Relaxed structures: Cmce P(010) on Fm-3m CaTe(100)

4 cells of P(010) on 3 of CaTe(100), with [001] along [011]; the film is strained by +2.6% and +0.3% in the plane and −0.6% along its normal. The learned potential PET-MAD placed the film on the substrate, for up to three pairs of terminations. DFT then relaxed up to 6 Å on each side of the interface, with the rest of the substrate held and the rest of the film rigid, and the same atoms of each slab alone.

The interface (Ca18P80Te18), relaxed in r2SCAN+rVV10:
116
Lattice="4.497 0 0 0 13.491 0 0 0 56" pbc="T T F"
Te 0.003 -0.001 6.826
Te 0.003 4.496 6.826
Te 0.003 8.993 6.826
Ca 2.253 2.248 6.99
Ca 2.253 6.745 6.99
Ca 2.253 11.242 6.99
Ca 0.007 0.003 10.031
Ca 0.007 4.5 10.031
Ca 0.007 8.997 10.031
Te 2.251 2.25 10.083
Te 2.251 6.747 10.083
Te 2.251 11.244 10.083
Te 0 0 13.236
Ca 2.248 2.248 13.236
Te 0 4.497 13.236
Ca 2.248 6.745 13.236
Te 0 8.994 13.236
Ca 2.248 11.242 13.236
Ca 0 0 16.416
Te 2.248 2.248 16.416
Ca 0 4.497 16.416
Te 2.248 6.745 16.416
Ca 0 8.994 16.416
Te 2.248 11.242 16.416
Te 4.495 0 19.587
Ca 2.247 2.248 19.56
Te 4.493 4.497 19.584
Ca 2.247 6.746 19.56
Te 0.001 8.995 19.586
Ca 2.247 11.242 19.561
Te 2.24 2.249 22.698
Ca 4.473 4.497 22.745
Te 2.244 6.745 22.695
Te 2.248 11.242 22.698
Ca 4.493 0 22.75
Ca 0.017 8.993 22.75
P 3.025 0.82 25.998
P 1.551 2.515 26.029
P 3.027 4.202 25.986
P 1.546 5.88 26.018
P 3.02 7.578 26.015
P 1.539 9.256 25.989
P 3.015 10.943 26.025
P 1.539 12.637 26.002
P 3.809 0.833 28.112
P 3.821 4.197 28.097
P 0.78 5.891 28.139
P 3.788 7.567 28.136
P 0.747 9.262 28.099
P 0.76 12.625 28.118
P 0.794 2.511 28.155
P 3.774 10.947 28.151
P 1.549 0.825 31.365
P 3.007 2.512 31.355
P 1.549 4.198 31.365
P 3.007 5.885 31.355
P 1.549 7.571 31.365
P 3.007 9.257 31.355
P 1.549 10.944 31.365
P 3.007 12.63 31.355
P 0.757 0.831 33.467
P 3.797 2.515 33.456
P 0.757 4.203 33.467
P 3.797 5.887 33.456
P 0.757 7.576 33.467
P 3.797 9.26 33.456
P 0.757 10.949 33.467
P 3.797 12.633 33.456
P 3.007 0.825 36.654
P 1.549 2.512 36.665
P 3.007 4.198 36.654
P 1.549 5.884 36.665
P 3.007 7.571 36.654
P 1.549 9.257 36.665
P 3.007 10.944 36.654
P 1.549 12.63 36.665
P 3.797 0.828 38.755
P 0.757 2.517 38.766
P 3.797 4.201 38.755
P 0.757 5.89 38.766
P 3.797 7.574 38.755
P 0.757 9.262 38.766
P 3.797 10.946 38.755
P 0.757 12.635 38.766
P 1.549 0.825 41.964
P 3.007 2.512 41.954
P 1.549 4.198 41.964
P 3.007 5.885 41.954
P 1.549 7.571 41.964
P 3.007 9.257 41.954
P 1.549 10.944 41.964
P 3.007 12.63 41.954
P 0.757 0.831 44.066
P 3.797 2.515 44.055
P 0.757 4.203 44.066
P 3.797 5.887 44.055
P 0.757 7.576 44.066
P 3.797 9.26 44.055
P 0.757 10.949 44.066
P 3.797 12.633 44.055
P 2.972 0.833 47.241
P 2.972 4.206 47.241
P 2.972 7.579 47.241
P 2.972 10.951 47.241
P 1.519 2.52 47.25
P 1.519 5.892 47.25
P 1.519 9.265 47.25
P 1.519 12.638 47.25
P 3.769 0.835 49.324
P 0.717 2.522 49.331
P 3.769 4.208 49.324
P 0.717 5.895 49.331
P 3.769 7.581 49.324
P 0.717 9.268 49.331
P 3.769 10.954 49.324
P 0.717 12.641 49.331

The strained slab of Cmce P(010) alone (P80), relaxed in r2SCAN+rVV10:
80
Lattice="4.497 0 0 0 13.491 0 0 0 38.4" pbc="T T F"
P 2.979 0.826 7.541
P 1.52 2.512 7.545
P 2.978 4.198 7.541
P 1.519 5.884 7.545
P 2.975 7.571 7.54
P 1.518 9.258 7.544
P 2.978 10.944 7.541
P 1.521 12.63 7.544
P 3.766 0.825 9.649
P 3.765 4.198 9.65
P 3.764 7.571 9.648
P 3.766 10.943 9.65
P 0.733 2.512 9.653
P 0.731 5.885 9.653
P 0.732 9.257 9.653
P 0.733 12.63 9.652
P 3.018 2.506 12.845
P 3.018 5.878 12.845
P 3.018 9.251 12.845
P 3.018 12.624 12.845
P 1.559 0.819 12.855
P 1.559 4.192 12.855
P 1.559 7.565 12.855
P 1.559 10.937 12.855
P 3.808 2.508 14.946
P 3.808 5.881 14.946
P 3.808 9.254 14.946
P 3.808 12.627 14.946
P 0.768 0.824 14.957
P 0.768 4.197 14.957
P 0.768 7.57 14.957
P 0.768 10.943 14.957
P 3.018 0.819 18.144
P 3.018 4.192 18.144
P 3.018 7.565 18.144
P 3.018 10.938 18.144
P 1.559 2.505 18.154
P 1.559 5.878 18.154
P 1.559 9.251 18.154
P 1.559 12.624 18.154
P 3.808 0.822 20.245
P 3.808 4.195 20.245
P 3.808 7.568 20.245
P 3.808 10.94 20.245
P 0.768 2.511 20.256
P 0.768 5.883 20.256
P 0.768 9.256 20.256
P 0.768 12.629 20.256
P 3.018 2.506 23.443
P 3.018 5.878 23.443
P 3.018 9.251 23.443
P 3.018 12.624 23.443
P 1.559 0.819 23.454
P 1.559 4.192 23.454
P 1.559 7.565 23.454
P 1.559 10.937 23.454
P 3.808 2.508 25.544
P 3.808 5.881 25.544
P 3.808 9.254 25.544
P 3.808 12.627 25.544
P 0.768 0.824 25.555
P 0.768 4.197 25.555
P 0.768 7.57 25.555
P 0.768 10.943 25.555
P 2.983 0.827 28.73
P 1.53 2.513 28.74
P 2.983 4.2 28.73
P 1.53 5.886 28.74
P 2.983 7.573 28.73
P 1.53 9.259 28.74
P 2.983 10.945 28.73
P 1.53 12.632 28.74
P 3.779 0.829 30.813
P 0.728 2.516 30.82
P 3.779 4.202 30.813
P 0.728 5.889 30.82
P 3.779 7.575 30.813
P 0.728 9.262 30.82
P 3.779 10.947 30.813
P 0.728 12.634 30.82
